Relaxed structures from a DFT study of these cases:
- an O vacancy with 2 N in place of 2 O beside it near the interface of amorphous Al2O3 on amorphous InGaZnO4
- an O vacancy near the interface of amorphous Al2O3 on amorphous InGaZnO4

They can include metastable forms and reference structures, such as a clean host or a free molecule. Learned potentials proposed many of the starting structures, and made any amorphous part.

A periodic cell (Al52Ga20In20N2O155Zn20, charge +1, net moment 1 μB), relaxed in r2SCAN:
269
Lattice="11 0 0 0 11 0 0 0 25.6374" pbc="T T T"
O 7.643 9.43 0.183
O 0.283 9.846 0.325
Ga 8.332 3.767 0.371
In 2.654 3.908 0.494
Zn 3.575 0.468 0.726
O 5.757 7.184 0.661
Zn 7.011 0.154 0.788
Ga 5.747 5.289 1.113
O 9.05 5.335 1.093
In 0.022 6.089 1.077
In 3.634 7.492 1.096
O 1.435 7.659 1.102
In 9.438 9.02 1.072
O 5.908 3.144 1.214
O 3.894 5.365 1.307
O 3.106 2.151 1.634
O 9.137 2.666 1.621
Zn 0.045 2.865 1.637
O 3.374 9.73 1.615
O 0.411 0.948 1.766
Zn 1.507 9.554 1.899
O 1.014 4.454 2.101
O 5.835 0.218 2.393
O 9.706 7.498 2.52
O 8.801 10.555 2.483
Ga 5.845 2.047 2.617
O 6.461 5.524 2.876
Zn 8.516 5.793 2.965
Ga 10.38 0.264 3.122
O 4.367 7.659 3.109
Ga 2.875 1.994 3.439
Zn 8.892 2.828 3.538
O 0.419 9.69 3.504
In 4.328 9.841 3.519
O 1.139 6.697 3.672
O 7.212 2.022 3.848
O 4.628 2.642 3.903
Ga 1.392 4.855 3.922
Zn 5.05 4.656 3.981
Ga 10.792 7.92 3.967
O 2.93 0.321 4.132
In 7.441 10.89 4.235
O 1.619 2.985 4.289
O 9.39 4.519 4.257
Zn 2.951 7.085 4.321
In 6.096 7.302 4.326
O 10.116 1.421 4.525
O 3.253 5.142 4.535
O 6.077 9.364 4.514
O 7.987 6.887 5.03
Zn 1.632 10.155 5.031
O 3.01 8.818 5.141
Ga 5.72 2.398 5.543
O 6.209 4.197 5.54
Zn 0.116 2.934 5.609
O 8.825 10.08 5.599
O 0.872 4.897 5.848
O 10.707 8.086 5.753
O 6.615 0.892 6.006
In 8.324 4.971 5.974
O 5.056 6.803 6.121
In 2.796 4.053 6.359
O 4.118 2.33 6.574
In 9.815 0.54 6.657
Zn 0.329 6.509 6.733
In 8.738 8.236 6.665
O 0.886 10.743 6.724
O 9.7 2.662 7.016
In 3.939 8.304 6.966
Zn 2.728 0.916 7.087
O 1.484 2.534 7.132
O 4.159 10.402 7.343
Zn 5.657 5.388 7.368
O 9.451 6.257 7.388
O 1.806 7.652 7.594
O 7.426 4.471 7.807
O 7.024 8.818 7.807
In 6.381 10.844 7.752
Ga 0.844 9.256 7.851
O 3.977 4.53 8.022
O 8.441 0.438 8.306
In 8.05 2.592 8.501
Ga 4.358 2.736 8.535
O 10.133 8.924 8.455
O 6.027 1.935 8.622
In 0.242 3.093 8.729
Zn 8.526 5.566 9.028
O 3.287 1.204 9.105
O 4.204 8.342 9.1
Ga 3.852 10.233 9.244
O 5.92 6.136 9.252
O 1.933 9.76 9.333
O 10.928 1.122 9.374
O 9.473 3.875 9.619
Zn 2.219 7.581 9.562
In 6.315 8.174 9.666
O 5.647 10.478 9.874
Zn 1.603 0.544 10.038
O 1.63 3.94 10.017
Ga 9.973 7.957 10.052
O 8.302 7.121 10.214
In 9.341 0.208 10.307
Ga 4.669 5.33 10.295
O 4.489 3.462 10.387
O 0.449 6.943 10.376
Zn 5.992 1.422 10.554
O 7.922 1.746 10.587
O 3.164 6.41 10.763
Ga 2.831 3.039 11.175
O 9.762 9.414 11.217
O 2.121 1.426 11.649
In 9.178 3.034 11.623
In 1.134 5.343 11.603
O 3.361 9.444 11.794
Ga 4.187 7.591 11.914
O 5.853 8.568 11.936
O 5.4 5.994 11.993
Zn 7.524 6.422 12
O 5.124 1.358 12.257
O 0.008 3.555 12.345
O 8.15 4.667 12.342
Zn 4.982 10.441 12.315
O 10.009 1.024 12.39
O 2.724 4.205 12.59
Ga 0.79 1.327 12.885
Ga 9.763 9.065 13.031
O 8.251 7.933 13.169
Zn 4.247 5.006 13.318
Ga 2.225 9.173 13.252
O 3.175 7.414 13.426
O 0.481 8.341 13.377
O 7.732 2.296 13.649
O 0.375 5.644 13.585
Ga 5.88 2.147 13.695
Ga 6.627 8.588 13.733
O 1.421 10.806 13.8
Al 7.778 4.143 13.976
O 5.846 4.008 14.079
Al 10.99 3.999 14.122
O 6.266 10.357 14.058
O 0.524 2.257 14.454
O 9.477 10.147 14.508
Al 0.538 7.025 14.586
In 9.314 1.29 14.721
O 7.52 5.689 14.821
O 9.341 3.766 14.908
O 5.589 7.755 15.073
O 2.972 9.272 15.106
Al 3.593 7.539 15.226
O 4.053 5.721 15.266
O 5.245 1.528 15.35
Al 5.812 5.454 15.507
O 10.083 7.359 15.507
Al 1.767 10.49 15.531
Al 6.205 0.056 15.684
O 1.897 6.794 15.659
O 2.94 3.398 15.817
O 0.62 4.294 15.927
Al 9.729 9.078 15.908
Al 8.48 6.626 16.028
Al 1.284 2.523 16.136
Al 2.362 5.084 16.051
O 7.803 0.695 16.2
O 2.113 0.977 16.338
O 8.067 8.435 16.258
Al 4.467 2.758 16.411
O 0.354 9.717 16.398
O 10.395 2.038 16.717
Al 9.775 3.801 16.764
O 5.562 4.106 16.757
Al 6.381 8.155 16.803
O 5.518 9.833 16.8
O 6.642 6.349 16.936
O 3.921 7.691 17.266
N 9.146 5.504 17.361
O 7.953 3.291 17.594
Al 7.903 1.509 17.785
Al 4.126 9.354 17.756
O 2.665 10.183 17.836
O 4.244 1.91 17.924
Al 6.789 4.738 17.867
O 2.292 5.291 17.873
O 1.562 2.62 18.081
Al 0.92 9.603 18.106
Al 2.574 1.063 18.179
Al 2.757 6.897 18.363
O 6.498 0.685 18.538
Al 10.844 1.893 18.621
O 10.486 3.732 18.559
O 1.319 7.895 18.614
O 6.691 8.462 18.6
O 10.202 9.168 18.732
O 9.232 0.989 18.848
O 0.792 0.261 18.852
Al 1.234 4.252 18.889
Al 9.459 5.127 19.287
Al 6.385 10.115 19.433
Al 5.118 1.576 19.469
N 6.631 5.482 19.506
Al 10.714 7.599 19.529
O 4.57 9.373 19.583
O 9.039 6.937 19.714
Al 7.314 7.163 19.674
Al 9.435 10.447 19.681
O 0.158 5.689 19.841
O 3.325 1.02 19.944
O 3.695 6.663 19.918
O 0.463 2.025 20.42
O 2.134 4.143 20.443
O 7.891 10.019 20.381
O 6.215 2.647 20.492
O 8.778 4.194 20.644
Al 0.921 0.295 20.728
Al 4.752 7.894 20.656
O 5.564 0.244 20.765
Al 6.901 4.284 20.809
O 2.088 9.88 20.872
Al 3.767 10.602 20.944
Al 3.172 5.414 21.138
O 10.346 10.55 21.139
O 0.216 7.81 21.192
O 6.488 8.023 21.199
Al 1.352 2.975 21.543
Al 0.276 6.032 21.674
O 4.47 4.517 21.815
Al 6.686 1.464 21.869
Al 1.77 8.376 21.881
O 3.721 8.362 22.012
Al 7.58 9.384 22.01
O 1.99 6.373 22.088
O 8.314 2.129 22.37
Al 9.037 4.132 22.411
O 0.979 0.598 22.53
O 0.18 3.954 22.467
O 7.276 4.708 22.522
O 2.65 2.518 22.695
O 9.794 5.968 22.709
O 6.886 10.819 22.843
O 3.861 10.975 22.763
O 9.078 9.005 22.889
Al 10.588 10.294 22.897
Al 4.237 3.284 22.985
O 5.617 2.149 23.159
O 0.871 9.045 23.347
Al 2.449 0.85 23.372
O 5.059 6.417 23.654
Al 9.315 7.395 23.655
Al 4.187 7.87 23.659
Al 6.592 5.69 23.779
Al 5.342 10.813 23.76
Al 8.809 1.727 23.996
O 7.636 7.111 24.163
O 5.408 9.076 24.203
O 10.032 0.463 24.274
O 9.378 3.541 24.252
Al 0.182 3.833 24.272
O 4.188 3.392 24.748
O 2.855 8.023 24.746
O 2.163 0.411 25.009
Al 1.085 8.405 25.03
Al 5.762 2.497 25.107
O 1.083 5.07 25.093
O 10.351 7.584 25.095
O 7.544 1.869 25.224
O 6.763 4.62 25.212
Al 6.613 8.181 25.174
O 5.243 0.694 25.303
O 0.638 2.492 25.301
Al 0.473 0.67 25.572

A periodic cell (Al52Ga20In20N2O155Zn20, charge +3, net moment 1 μB), relaxed in r2SCAN:
269
Lattice="11 0 0 0 11 0 0 0 25.6374" pbc="T T T"
O 7.563 9.485 0.248
O 0.245 9.89 0.21
Ga 8.236 3.753 0.369
In 2.515 3.938 0.567
O 5.649 7.144 0.619
Zn 3.516 0.544 0.711
Zn 6.97 0.253 0.772
In 3.548 7.525 1.038
Ga 5.636 5.276 1.129
O 8.929 5.324 1.107
O 1.384 7.702 1.085
In 9.396 9.078 1.071
O 5.831 3.209 1.21
In 10.921 6.13 1.19
O 3.786 5.392 1.327
O 9.037 2.644 1.622
O 3.309 9.802 1.596
O 0.358 0.944 1.733
O 3.048 2.187 1.69
Zn 10.942 2.87 1.653
Zn 1.43 9.627 1.828
O 0.898 4.449 2.186
O 5.788 0.282 2.395
O 9.623 7.534 2.534
O 8.737 10.611 2.451
Ga 5.751 2.114 2.62
O 6.352 5.553 2.887
Zn 8.408 5.822 2.968
Ga 10.319 0.29 3.092
O 4.264 7.7 3.073
Ga 2.807 2.017 3.489
Zn 8.826 2.875 3.532
O 0.366 9.72 3.484
In 4.218 9.873 3.51
O 1.012 6.703 3.685
O 7.126 2.103 3.856
O 4.556 2.69 3.936
Zn 4.952 4.7 4.012
Ga 1.304 4.868 3.994
Ga 10.704 7.977 3.978
In 7.314 10.921 4.147
O 2.868 0.358 4.223
Zn 2.833 7.122 4.245
O 9.344 4.56 4.252
In 5.981 7.328 4.306
O 1.585 3.015 4.376
O 10.077 1.467 4.481
O 5.965 9.389 4.505
O 3.174 5.2 4.603
O 7.893 6.901 4.982
O 2.905 8.819 5.138
Zn 1.538 10.171 5.063
Ga 5.706 2.448 5.529
O 8.727 10.064 5.456
O 6.152 4.259 5.558
Zn 0.119 2.956 5.685
O 10.624 8.154 5.775
O 0.835 4.932 5.936
O 6.554 0.909 5.97
In 8.268 5 5.951
O 5.041 6.843 6.164
In 2.777 4.117 6.45
In 9.721 0.556 6.457
O 4.135 2.414 6.64
In 8.609 8.248 6.554
Zn 0.268 6.572 6.74
O 0.766 10.763 6.757
In 3.838 8.315 6.943
O 9.726 2.633 7.037
Zn 2.739 0.953 7.081
O 1.504 2.546 7.194
O 4.114 10.42 7.327
Zn 5.68 5.413 7.368
O 9.377 6.343 7.365
O 1.693 7.72 7.64
In 6.318 10.854 7.701
O 7.437 4.452 7.797
O 7.032 8.857 7.821
Ga 0.757 9.325 7.936
O 8.416 0.433 8.135
O 4.006 4.581 8.14
In 8.075 2.564 8.498
Ga 4.383 2.704 8.582
O 6.061 1.901 8.668
O 10.089 9.084 8.745
In 0.245 3.054 8.798
Zn 8.596 5.539 8.984
O 3.282 1.181 9.125
O 4.175 8.342 9.058
Ga 3.836 10.241 9.237
O 5.947 6.116 9.317
O 1.917 9.787 9.382
O 9.435 3.825 9.633
Zn 2.182 7.664 9.598
In 6.283 8.175 9.641
O 10.883 1.197 9.699
O 5.634 10.441 9.886
O 1.699 3.914 10.009
In 9.328 10.893 9.97
Zn 1.607 0.552 10.121
Ga 4.508 5.276 10.104
Ga 9.935 7.911 10.248
O 8.288 7.035 10.257
O 4.51 3.41 10.397
O 0.447 6.947 10.432
Zn 6.086 1.357 10.589
O 8.043 1.487 10.588
O 3.134 6.426 10.726
Ga 2.865 3.002 11.208
O 9.655 9.38 11.406
In 9.244 2.803 11.625
In 1.218 5.356 11.585
Zn 7.248 5.93 11.579
O 2.205 1.385 11.724
O 3.445 9.367 11.812
O 5.334 5.852 11.927
Ga 4.234 7.494 11.915
O 5.936 8.455 11.9
O 10.988 3.644 12.202
O 5.225 1.344 12.3
Zn 5.023 10.422 12.287
O 8.172 4.492 12.376
O 2.784 4.213 12.574
O 10.144 1.064 12.793
Ga 0.971 1.271 13.054
Ga 9.914 9.082 13.201
Ga 2.355 9.107 13.298
Zn 4.323 4.921 13.37
O 0.61 8.285 13.412
O 3.276 7.326 13.461
O 8.394 7.818 13.49
O 0.56 5.602 13.675
Ga 6.646 8.536 13.652
Ga 5.944 2.095 13.779
O 7.798 2.228 13.829
Al 0.086 3.959 13.928
O 1.556 10.739 13.89
O 6.343 10.315 13.999
Al 7.883 4.05 14.052
O 5.939 3.952 14.21
O 1.01 2.532 14.383
Al 0.721 6.996 14.655
In 9.327 1.044 14.761
O 9.614 9.978 14.758
O 9.556 3.815 14.911
O 7.633 5.548 15.024
Al 8.579 7.007 15.083
O 5.73 7.713 15.051
O 3.167 9.21 15.094
O 4.201 5.654 15.293
Al 3.771 7.481 15.262
O 5.303 1.445 15.424
O 10.25 7.279 15.59
Al 1.972 10.398 15.595
Al 5.917 5.291 15.658
O 2.05 6.724 15.735
Al 6.228 10.936 15.656
O 3.092 3.348 15.861
Al 1.504 2.446 16.11
Al 2.596 5.039 16.093
O 7.807 0.552 16.233
O 8.156 8.326 16.215
O 2.307 0.909 16.347
Al 9.889 8.978 16.273
O 0.759 4.19 16.375
O 0.589 9.589 16.398
O 10.553 1.757 16.472
Al 4.533 2.631 16.532
Al 10.072 3.457 16.614
Al 6.529 8.099 16.842
O 5.607 9.742 16.797
O 5.563 4.002 16.976
O 6.394 6.339 17.103
O 3.97 7.646 17.276
O 8.159 3.139 17.405
Al 7.91 1.303 17.801
Al 4.252 9.272 17.801
O 2.781 10.101 17.829
O 2.643 5.187 17.881
O 4.218 1.822 18.048
O 1.577 2.456 18.122
Al 1.077 9.507 18.088
Al 2.623 0.925 18.232
N 7.929 4.16 18.319
Al 6.214 5.052 18.251
Al 2.767 6.866 18.328
O 10.089 9.018 18.39
O 10.378 3.436 18.454
Al 1.185 4.265 18.462
O 6.496 0.683 18.619
O 1.335 7.858 18.59
O 6.913 8.53 18.609
Al 10.932 1.72 18.699
O 0.042 5.667 18.692
O 9.307 0.837 18.763
O 0.821 0.087 18.869
Al 10.625 7.327 19.131
Al 9.514 4.873 19.234
O 8.892 6.619 19.269
Al 6.436 10.087 19.513
Al 5.023 1.459 19.583
O 4.721 9.247 19.565
Al 9.493 10.274 19.596
Al 7.366 7.238 19.756
N 6.03 5.901 19.89
O 3.259 0.706 20.03
O 3.452 6.719 19.984
O 1.75 4.279 20.306
O 7.966 10.119 20.434
O 0.437 1.833 20.485
O 5.924 2.782 20.513
Al 4.94 7.584 20.6
Al 1.028 0.105 20.745
O 5.598 0.23 20.832
O 10.868 7.351 20.897
O 2.029 9.55 20.874
O 9.645 4.573 20.955
O 10.448 10.259 21.04
Al 5.855 4.509 21.099
Al 2.821 5.482 21.066
Al 3.779 10.185 21.055
O 6.693 8.097 21.244
Al 1.252 2.996 21.457
O 4.164 4.512 21.749
Al 1.273 8.143 21.707
Al 10.946 5.708 21.817
Al 6.552 1.548 21.886
O 4.109 8.486 21.894
O 1.732 6.404 22.101
Al 7.569 9.491 22.056
O 8.183 2.287 22.3
O 7.066 4.817 22.396
O 0.984 0.327 22.541
O 2.581 2.401 22.527
Al 8.746 4.165 22.45
O 0.451 4.038 22.627
O 3.855 10.92 22.8
Al 10.517 10.229 22.879
O 6.872 10.941 22.934
Al 4.01 3.278 23.026
O 9.664 5.923 23.046
O 9.004 9.05 22.975
O 5.528 2.353 23.139
Al 2.425 0.787 23.324
O 0.591 8.773 23.252
O 4.955 6.415 23.481
Al 4.154 7.937 23.564
Al 6.501 5.777 23.801
Al 9.226 7.445 23.79
Al 5.305 10.789 23.822
Al 8.717 1.756 23.927
O 9.966 0.522 24.171
O 9.29 3.545 24.191
O 7.533 7.159 24.238
Al 0.083 3.928 24.337
O 5.354 9.087 24.288
O 2.788 8.066 24.652
O 4 3.415 24.763
O 2.119 0.524 24.99
Al 1.003 8.359 24.99
Al 5.677 2.613 25.072
O 6.633 4.592 25.136
O 7.474 1.942 25.187
O 0.961 5.146 25.218
O 10.225 7.628 25.241
O 5.188 0.788 25.285
O 0.531 2.557 25.337
Al 6.548 8.23 25.262
Al 0.415 0.726 25.519

A periodic cell (Al52Ga20In20N2O155Zn20, charge +4), relaxed in r2SCAN:
269
Lattice="11 0 0 0 11 0 0 0 25.6374" pbc="T T T"
O 0.222 9.88 0.209
O 7.552 9.472 0.251
Ga 8.213 3.744 0.376
In 2.497 3.939 0.581
O 5.613 7.122 0.583
Zn 3.492 0.54 0.721
Zn 6.984 0.243 0.811
Ga 5.62 5.271 1.129
O 8.905 5.327 1.081
In 3.524 7.519 1.059
O 1.364 7.697 1.087
In 9.385 9.068 1.073
O 5.839 3.216 1.217
In 10.904 6.12 1.175
O 3.772 5.384 1.347
O 9.033 2.648 1.625
O 3.286 9.802 1.61
O 0.34 0.942 1.731
O 3.038 2.183 1.696
Zn 10.937 2.869 1.657
Zn 1.408 9.621 1.83
O 0.886 4.459 2.177
O 5.772 0.285 2.412
O 8.704 10.622 2.431
O 9.615 7.526 2.528
Ga 5.732 2.118 2.624
O 6.347 5.572 2.877
Zn 8.394 5.824 2.947
Ga 10.289 0.293 3.082
O 4.262 7.709 3.079
Ga 2.799 2.026 3.498
Zn 8.815 2.888 3.535
O 0.338 9.726 3.477
In 4.199 9.884 3.524
O 1.01 6.715 3.69
O 7.112 2.12 3.853
O 4.546 2.709 3.936
Zn 4.944 4.72 4.001
Ga 1.297 4.883 3.99
Ga 10.691 7.976 3.975
O 9.344 4.58 4.234
In 7.293 10.933 4.154
O 2.859 0.378 4.257
Zn 2.831 7.133 4.26
In 5.98 7.345 4.308
O 1.563 3.031 4.353
O 10.06 1.477 4.466
O 5.943 9.406 4.531
O 3.169 5.212 4.603
O 7.894 6.929 4.978
O 2.894 8.837 5.138
Zn 1.511 10.175 5.054
O 8.721 10.073 5.439
Ga 5.721 2.477 5.517
O 6.157 4.29 5.541
Zn 0.125 2.964 5.673
O 10.629 8.178 5.773
O 0.836 4.947 5.941
In 8.276 5.029 5.933
O 6.573 0.942 5.977
O 5.04 6.864 6.166
In 9.714 0.568 6.435
In 2.781 4.146 6.453
In 8.609 8.27 6.55
O 4.148 2.446 6.632
Zn 0.279 6.595 6.733
O 0.754 10.784 6.75
In 3.847 8.347 6.937
Zn 2.761 0.973 7.04
O 9.741 2.642 7.024
O 1.52 2.554 7.171
O 4.132 10.451 7.325
Zn 5.694 5.43 7.351
O 9.383 6.371 7.351
O 1.704 7.747 7.633
In 6.324 10.885 7.704
O 7.446 4.474 7.778
O 7.043 8.893 7.833
Ga 0.758 9.343 7.92
O 8.426 0.456 8.124
O 4.024 4.607 8.142
In 8.085 2.587 8.469
Ga 4.39 2.723 8.566
O 6.072 1.924 8.658
O 10.095 9.114 8.745
In 0.263 3.074 8.768
Zn 8.608 5.564 8.962
O 3.281 1.215 9.114
O 4.189 8.378 9.055
Ga 3.838 10.281 9.232
O 5.973 6.131 9.317
O 1.921 9.824 9.365
O 9.451 3.852 9.592
Zn 2.205 7.716 9.591
In 6.293 8.191 9.637
O 10.863 1.264 9.765
O 5.619 10.486 9.926
O 1.744 3.929 9.959
In 9.33 10.907 9.951
Zn 1.596 0.585 10.099
Ga 4.518 5.289 10.075
Ga 9.947 7.936 10.244
O 8.307 7.052 10.25
O 4.54 3.42 10.391
O 0.472 6.993 10.415
Zn 6.09 1.445 10.588
O 8.05 1.503 10.585
O 3.156 6.452 10.706
Ga 2.879 3.006 11.179
O 9.669 9.406 11.408
In 1.274 5.396 11.517
Zn 7.258 5.903 11.523
In 9.307 2.807 11.553
O 2.226 1.389 11.713
O 3.457 9.385 11.799
O 5.353 5.88 11.913
Ga 4.25 7.516 11.906
O 5.954 8.487 11.896
O 0.036 3.681 12.104
Zn 5.082 10.433 12.164
O 5.258 1.357 12.313
O 8.196 4.473 12.337
O 2.804 4.228 12.539
O 10.178 1.118 12.822
Ga 1.01 1.278 13.058
Ga 9.935 9.091 13.197
Zn 4.354 4.913 13.325
Ga 2.393 9.152 13.302
O 0.643 8.33 13.423
O 3.294 7.362 13.455
O 8.427 7.825 13.492
O 0.612 5.637 13.62
Ga 6.681 8.559 13.638
Ga 5.965 2.104 13.792
Al 0.148 3.99 13.805
O 7.816 2.247 13.915
O 1.595 10.774 13.934
Al 7.919 4.061 14.014
O 6.429 10.335 14.007
O 5.968 3.975 14.178
O 1.093 2.605 14.335
Al 0.773 7.01 14.628
In 9.337 1.033 14.766
O 9.64 3.873 14.85
O 9.635 9.978 14.771
O 7.683 5.531 15.036
O 5.778 7.705 15.036
Al 8.619 7.002 15.071
O 3.203 9.225 15.113
Al 3.803 7.497 15.24
O 4.232 5.673 15.254
O 5.32 1.448 15.441
Al 5.948 5.31 15.61
O 10.295 7.262 15.578
Al 2.001 10.395 15.636
Al 6.252 10.943 15.649
O 2.089 6.733 15.731
O 3.154 3.35 15.856
Al 1.589 2.455 16.048
Al 2.663 5.055 16.066
O 8.204 8.307 16.229
O 7.802 0.618 16.284
Al 9.931 8.955 16.263
O 2.338 0.919 16.385
O 10.649 1.772 16.384
O 0.894 4.237 16.389
O 0.612 9.582 16.429
Al 10.289 3.512 16.457
Al 4.565 2.619 16.558
Al 6.564 8.11 16.828
O 5.641 9.73 16.776
O 5.548 4.044 16.933
O 6.413 6.349 17.094
O 4.022 7.647 17.283
Al 4.288 9.282 17.796
O 2.795 10.079 17.842
Al 7.849 1.113 17.936
O 2.787 5.201 17.876
O 4.198 1.852 18.094
O 1.507 2.502 18.137
Al 1.091 9.466 18.125
O 7.449 2.904 18.217
O 9.973 3.345 18.202
Al 6.014 5.136 18.238
Al 2.594 0.921 18.255
Al 2.835 6.883 18.344
O 10.121 8.938 18.421
Al 1.399 4.281 18.512
Al 10.863 1.717 18.614
N 7.615 4.067 18.603
O 1.337 7.773 18.562
O 6.94 8.5 18.619
O 6.403 0.522 18.667
O 9.326 0.702 18.736
O 0.841 0.104 18.834
O 0.082 5.483 18.785
Al 10.642 7.21 19.099
Al 9.474 4.752 19.236
O 8.879 6.493 19.167
Al 4.984 1.402 19.627
O 4.708 9.199 19.576
Al 6.407 9.984 19.613
Al 9.488 10.167 19.62
Al 7.378 7.184 19.734
N 5.99 5.88 19.916
O 3.469 6.703 20.019
O 3.225 0.695 20.05
O 1.864 4.223 20.315
O 0.374 1.866 20.428
O 7.964 10.109 20.478
O 5.881 2.726 20.558
Al 1.007 0.122 20.713
Al 4.934 7.583 20.662
O 1.999 9.535 20.836
O 5.552 0.175 20.892
O 10.816 7.318 20.867
O 9.624 4.505 20.954
O 10.461 10.227 21.038
Al 5.83 4.46 21.126
Al 2.835 5.477 21.124
Al 3.75 10.172 21.088
O 6.696 8.092 21.219
Al 1.244 2.967 21.449
Al 1.216 8.145 21.683
O 4.162 4.493 21.795
Al 10.915 5.687 21.814
Al 6.524 1.512 21.925
O 4.089 8.506 21.916
O 1.689 6.405 22.077
Al 7.563 9.479 22.101
O 8.154 2.26 22.309
O 7.051 4.802 22.391
O 0.965 0.358 22.505
O 2.565 2.388 22.534
Al 8.719 4.13 22.46
O 0.456 4.036 22.606
O 3.823 10.908 22.83
Al 10.515 10.232 22.881
O 9.628 5.909 23.023
O 9.01 9.034 22.982
O 6.859 10.922 22.971
Al 3.992 3.249 23.056
O 5.507 2.323 23.171
O 0.595 8.784 23.242
Al 2.396 0.78 23.334
O 4.953 6.435 23.403
Al 4.136 7.944 23.584
Al 6.477 5.773 23.794
Al 9.207 7.424 23.794
Al 8.705 1.742 23.937
Al 5.279 10.787 23.853
O 9.959 0.511 24.165
O 9.287 3.528 24.175
O 7.509 7.159 24.224
Al 0.081 3.911 24.325
O 5.336 9.084 24.303
O 2.771 8.047 24.662
O 3.984 3.406 24.785
O 2.091 0.5 24.994
Al 0.99 8.352 24.991
Al 5.666 2.602 25.092
O 6.609 4.585 25.121
O 7.467 1.936 25.199
O 0.95 5.137 25.201
O 10.22 7.612 25.228
O 5.175 0.782 25.315
O 0.521 2.546 25.331
Al 6.534 8.224 25.267
Al 0.395 0.718 25.529
